Relaxed structures from a DFT study of these cases:
- an inhibitor layer of pentanenitrile (bound by BuCN → C5H8N* + ½ H2) on bare W(110)
- a full inhibitor layer of pentanenitrile (bound by BuCN → C5H8N* + ½ H2) on bare W(110)

They can include metastable forms and reference structures, such as a clean host or a free molecule. Learned potentials proposed many of the starting structures, and made any amorphous part.

A slab (C25H40N5W84), relaxed in r2SCAN+rVV10 with the first 42 atoms held:
154
Lattice="12.9382 0 0 -5.9863 11.47 0 0 0 27.5" pbc="T T F"
W 3.862 0.273 6
W 11.586 0.819 6
W 6.373 1.365 6
W 1.159 1.912 6
W 8.883 2.458 6
W 3.669 3.004 6
W -1.545 3.55 6
W 6.179 4.096 6
W 0.965 4.643 6
W 8.69 5.189 6
W 3.476 5.735 6
W -1.738 6.281 6
W 5.986 6.827 6
W 0.772 7.374 6
W 8.497 7.92 6
W 3.283 8.466 6
W -1.931 9.012 6
W 5.793 9.558 6
W 0.579 10.104 6
W -4.635 10.651 6
W 3.09 11.197 6
W 0 0 8.235
W 7.724 0.546 8.235
W 2.51 1.092 8.235
W 10.235 1.639 8.235
W 5.021 2.185 8.235
W -0.193 2.731 8.235
W 7.531 3.277 8.235
W 2.317 3.823 8.235
W 10.042 4.37 8.235
W 4.828 4.916 8.235
W -0.386 5.462 8.235
W 7.338 6.008 8.235
W 2.124 6.554 8.235
W -3.09 7.101 8.235
W 4.635 7.647 8.235
W -0.579 8.193 8.235
W 7.145 8.739 8.235
W 1.931 9.285 8.235
W -3.283 9.832 8.235
W 4.441 10.378 8.235
W -0.772 10.924 8.235
W -1.766 6.277 10.44
W 3.296 8.461 10.439
W 5.774 9.559 10.448
W -4.614 10.627 10.443
W 3.854 0.286 10.482
W 11.605 0.818 10.46
W 6.393 1.353 10.463
W 1.164 1.925 10.51
W 8.884 2.465 10.488
W 3.687 3.001 10.464
W -1.557 3.533 10.525
W 6.179 4.086 10.467
W 0.945 4.659 10.456
W 8.691 5.187 10.467
W 3.474 5.728 10.508
W 5.974 6.828 10.481
W 0.776 7.387 10.487
W 8.502 7.924 10.469
W -1.931 9.004 10.486
W 0.579 10.128 10.487
W 3.093 11.206 10.526
W 0.005 0.017 12.621
W 5.033 2.235 12.621
W 7.558 3.3 12.594
W -0.412 5.499 12.614
W 7.346 5.958 12.615
W -0.63 8.179 12.628
W 7.163 8.76 12.573
W 4.491 10.344 12.606
W 2.518 1.029 12.653
W -0.185 2.762 12.71
W 2.315 3.832 12.701
W 4.833 4.955 12.727
W 2.149 6.624 12.65
W -3.069 7.125 12.68
W 1.991 9.262 12.695
W -0.759 10.94 12.653
W 7.711 0.524 12.786
W 10.122 1.672 12.79
W 10.092 4.445 12.815
W 4.641 7.581 12.78
W -3.287 9.868 12.783
N 3.338 2.393 13.906
N 1.291 5.329 13.925
N 8.04 7.315 13.887
N 0.129 9.514 13.878
N 12.009 1.385 13.993
C 11.273 0.229 14.12
C 4.003 3.572 14.215
C 0.591 4.162 14.181
C -4.249 8.478 14.223
C 1.042 10.471 14.299
H 5.204 8.504 14.421
H 8.192 0.711 14.709
H 7.626 3.46 14.712
C 8.926 1.57 14.773
C 5.048 6.195 14.822
H 4.895 0.735 14.885
H 2.133 8.357 14.931
C -2.38 4.745 15.044
H 6.059 5.806 15.002
C -2.917 10.879 14.99
H 2.176 0.048 15.102
H 10.352 3.662 15.136
C 5.066 7.668 15.218
C 8.037 2.666 15.386
H 8.515 5.487 15.456
H 4.194 10.438 15.464
C 4.761 11.375 15.497
C 4.254 0.188 15.586
C 0.094 4.014 15.596
H 3.074 5.834 15.609
H -0.698 6.015 15.567
C 4.134 3.967 15.665
C -4.33 8.906 15.669
H -0.234 2.99 15.783
C -1.056 4.999 15.798
C 4.093 5.48 15.787
C 9.527 5.533 15.848
H 4.162 7.945 15.765
H 5.949 7.906 15.819
H 0.626 8.191 15.81
H 7.708 9.528 15.78
C 1.426 10.227 15.753
C 9.87 1.08 15.904
H 7.166 2.227 15.885
H -3.113 6.584 15.864
H -2.226 9.069 15.924
C 1.571 8.721 15.977
C -3.111 9.718 15.977
H 2.366 10.709 15.997
H 10.531 1.921 16.148
H 8.586 3.256 16.121
H 5.088 3.585 16.054
H -1.087 10.964 16.122
H 5.591 11.23 16.199
H 3.899 0.931 16.308
H 3.337 3.5 16.255
H 0.908 4.25 16.293
H 8.49 8.042 16.329
H 0.683 10.63 16.449
H 9.304 0.858 16.819
H 4.361 5.766 16.813
H -1.285 5.014 16.874
H 9.51 5.2 16.898
H -3.155 10.117 17.002
C 2.209 8.337 17.179
H 1.352 6.38 17.26
H 2.942 9.008 17.623
C 1.899 7.078 17.897
H 2.794 6.577 18.278
H 1.266 7.271 18.778

A slab (C25H40N5W84, net moment 1 μB), relaxed in r2SCAN+rVV10 with the first 42 atoms held:
154
Lattice="12.9382 0 0 -5.9863 11.47 0 0 0 27.5" pbc="T T F"
W 3.862 0.273 6
W 11.586 0.819 6
W 6.373 1.365 6
W 1.159 1.912 6
W 8.883 2.458 6
W 3.669 3.004 6
W -1.545 3.55 6
W 6.179 4.096 6
W 0.965 4.643 6
W 8.69 5.189 6
W 3.476 5.735 6
W -1.738 6.281 6
W 5.986 6.827 6
W 0.772 7.374 6
W 8.497 7.92 6
W 3.283 8.466 6
W -1.931 9.012 6
W 5.793 9.558 6
W 0.579 10.104 6
W -4.635 10.651 6
W 3.09 11.197 6
W 0 0 8.235
W 7.724 0.546 8.235
W 2.51 1.092 8.235
W 10.235 1.639 8.235
W 5.021 2.185 8.235
W -0.193 2.731 8.235
W 7.531 3.277 8.235
W 2.317 3.823 8.235
W 10.042 4.37 8.235
W 4.828 4.916 8.235
W -0.386 5.462 8.235
W 7.338 6.008 8.235
W 2.124 6.554 8.235
W -3.09 7.101 8.235
W 4.635 7.647 8.235
W -0.579 8.193 8.235
W 7.145 8.739 8.235
W 1.931 9.285 8.235
W -3.283 9.832 8.235
W 4.441 10.378 8.235
W -0.772 10.924 8.235
W -1.768 6.28 10.44
W 3.296 8.463 10.432
W -4.613 10.626 10.445
W 3.858 0.281 10.492
W 11.608 0.82 10.46
W 6.393 1.352 10.466
W 1.167 1.924 10.512
W 8.884 2.465 10.489
W 3.689 2.999 10.467
W -1.558 3.534 10.522
W 6.178 4.087 10.469
W 0.942 4.653 10.45
W 8.692 5.188 10.468
W 3.474 5.728 10.511
W 5.972 6.829 10.483
W 0.771 7.385 10.476
W 8.502 7.926 10.47
W -1.932 9.005 10.489
W 5.773 9.56 10.451
W 0.582 10.129 10.488
W 3.097 11.212 10.521
W 0.008 0.015 12.622
W 5.033 2.239 12.63
W 7.554 3.3 12.598
W -0.411 5.504 12.607
W 7.341 5.96 12.613
W 2.152 6.629 12.628
W -0.625 8.182 12.634
W 7.158 8.759 12.573
W 1.971 9.28 12.644
W 4.482 10.354 12.604
W 2.517 1.025 12.656
W -0.185 2.767 12.711
W 2.316 3.83 12.7
W 4.83 4.961 12.737
W -3.069 7.127 12.685
W -0.752 10.935 12.674
W 7.71 0.525 12.791
W 10.127 1.676 12.787
W 10.091 4.448 12.81
W 4.619 7.587 12.798
W -3.282 9.858 12.794
N 3.343 2.39 13.911
N 1.295 5.34 13.907
N 8.027 7.313 13.89
N 0.191 9.482 13.894
N 12.013 1.39 13.988
C 11.278 0.234 14.123
C 3.99 3.579 14.222
C 0.595 4.176 14.176
C -4.265 8.476 14.228
C 1.056 10.47 14.321
H 5.141 8.528 14.453
H 8.202 0.722 14.71
H 7.646 3.481 14.706
C 8.935 1.582 14.773
H 4.908 0.699 14.892
C 4.974 6.227 14.85
C -2.377 4.773 15.036
H 5.983 5.836 15.034
C -2.909 10.855 14.991
H 2.211 0.062 15.09
H 10.359 3.688 15.125
C 4.992 7.698 15.252
C 8.047 2.681 15.381
H 8.514 5.501 15.457
H 4.227 10.45 15.494
C 4.778 11.395 15.507
C 4.289 0.117 15.585
C 0.098 4.045 15.593
H 2.987 5.824 15.598
H -0.691 6.047 15.551
C 4.095 3.982 15.674
H 1.54 8.225 15.688
C -4.372 8.914 15.67
H -0.229 3.022 15.792
C -1.052 5.032 15.787
C 4.011 5.496 15.797
C 9.528 5.553 15.845
H 4.079 7.984 15.776
H 7.667 9.541 15.758
C 1.398 10.369 15.808
C 9.877 1.094 15.907
H 7.17 2.249 15.876
H -3.119 6.607 15.862
H 5.866 7.932 15.868
H 2.454 10.587 15.938
H -2.278 9.05 15.969
C -3.151 9.716 15.994
H 8.595 3.269 16.118
H 5.056 3.628 16.073
H -1.045 10.86 16.064
H 10.529 1.94 16.156
H 5.615 11.272 16.205
H 3.306 3.491 16.255
H 0.91 4.293 16.289
H 8.43 8.054 16.333
H 3.966 0.825 16.358
H 0.052 8.769 16.384
C 1.134 8.98 16.385
H 0.864 11.133 16.385
H 9.305 0.865 16.817
H 4.249 5.786 16.831
H -1.28 5.054 16.862
H 9.518 5.219 16.894
H -3.209 10.131 17.011
H 1.623 6.631 17.717
C 1.707 8.767 17.734
H 2.155 9.596 18.27
C 1.502 7.466 18.417
H 0.482 7.375 18.82
H 2.191 7.317 19.249

A slab (C15H24N3W84), relaxed in r2SCAN+rVV10 with the first 42 atoms held:
126
Lattice="12.9382 0 0 -5.9863 11.47 0 0 0 27.5" pbc="T T F"
W 3.862 0.273 6
W 11.586 0.819 6
W 6.373 1.365 6
W 1.159 1.912 6
W 8.883 2.458 6
W 3.669 3.004 6
W -1.545 3.55 6
W 6.179 4.096 6
W 0.965 4.643 6
W 8.69 5.189 6
W 3.476 5.735 6
W -1.738 6.281 6
W 5.986 6.827 6
W 0.772 7.374 6
W 8.497 7.92 6
W 3.283 8.466 6
W -1.931 9.012 6
W 5.793 9.558 6
W 0.579 10.104 6
W -4.635 10.651 6
W 3.09 11.197 6
W 0 0 8.235
W 7.724 0.546 8.235
W 2.51 1.092 8.235
W 10.235 1.639 8.235
W 5.021 2.185 8.235
W -0.193 2.731 8.235
W 7.531 3.277 8.235
W 2.317 3.823 8.235
W 10.042 4.37 8.235
W 4.828 4.916 8.235
W -0.386 5.462 8.235
W 7.338 6.008 8.235
W 2.124 6.554 8.235
W -3.09 7.101 8.235
W 4.635 7.647 8.235
W -0.579 8.193 8.235
W 7.145 8.739 8.235
W 1.931 9.285 8.235
W -3.283 9.832 8.235
W 4.441 10.378 8.235
W -0.772 10.924 8.235
W -1.725 6.274 10.446
W 3.866 0.272 10.493
W 11.591 0.816 10.485
W 6.36 1.352 10.456
W 1.147 1.912 10.499
W 8.868 2.464 10.462
W 3.674 3.011 10.474
W -1.547 3.553 10.463
W 6.181 4.094 10.469
W 0.946 4.633 10.462
W 8.703 5.208 10.469
W 3.477 5.743 10.497
W 5.987 6.836 10.496
W 0.783 7.381 10.475
W 8.506 7.935 10.477
W 3.294 8.475 10.482
W -1.916 9.016 10.496
W 5.806 9.553 10.458
W 0.589 10.116 10.485
W -4.632 10.639 10.464
W 3.088 11.194 10.469
W 7.682 0.575 12.639
W 2.483 1.092 12.613
W 10.185 1.69 12.601
W 5.059 2.215 12.646
W 7.543 3.322 12.6
W 10.051 4.364 12.623
W -0.398 5.429 12.599
W 7.37 5.985 12.643
W 2.107 6.585 12.615
W -3.02 7.085 12.642
W -0.531 8.184 12.621
W 4.473 10.366 12.602
W -0.017 0.067 12.748
W -0.238 2.715 12.729
W 2.272 3.862 12.656
W 4.815 4.951 12.739
W 7.167 8.803 12.655
W 1.935 9.281 12.684
W -3.245 9.835 12.736
W 4.628 7.573 12.791
W -0.827 10.872 12.794
N 3.329 2.386 13.909
N 8.116 7.327 13.924
N 2.765 10.635 13.958
C 9.503 0.319 14.087
C 3.93 3.602 14.198
C -4.008 8.407 14.212
H 5.856 0.238 14.425
H 5.076 8.561 14.426
C -0.303 1.096 14.813
H -0.58 2.206 14.794
C 4.843 6.269 14.84
C -2.04 10.421 14.832
H -2.911 11.051 15.038
H 5.823 5.829 15.061
C 4.916 7.738 15.235
C -0.813 11.221 15.238
H 1.814 1.481 15.306
C 10.033 0.804 15.422
H 2.788 5.836 15.397
H -1.454 8.389 15.353
H 9.924 1.895 15.473
C 3.96 4.047 15.645
C -3.577 8.599 15.65
H 5.627 10.817 15.591
C 11.497 0.437 15.663
C 0.927 1.025 15.735
C 3.803 5.557 15.714
C -2.163 9.159 15.692
H 4.916 0.661 15.789
H 5.805 7.954 15.836
H 4.015 8.064 15.753
H -0.105 10.614 15.802
H -4.833 11.449 15.963
H 4.92 3.76 16.092
H -4.261 9.297 16.15
H 9.414 0.388 16.227
H 3.167 3.538 16.204
H -3.644 7.641 16.176
H 11.701 0.685 16.714
H 0.724 1.524 16.693
H -1.905 9.398 16.732
H 3.919 5.883 16.756
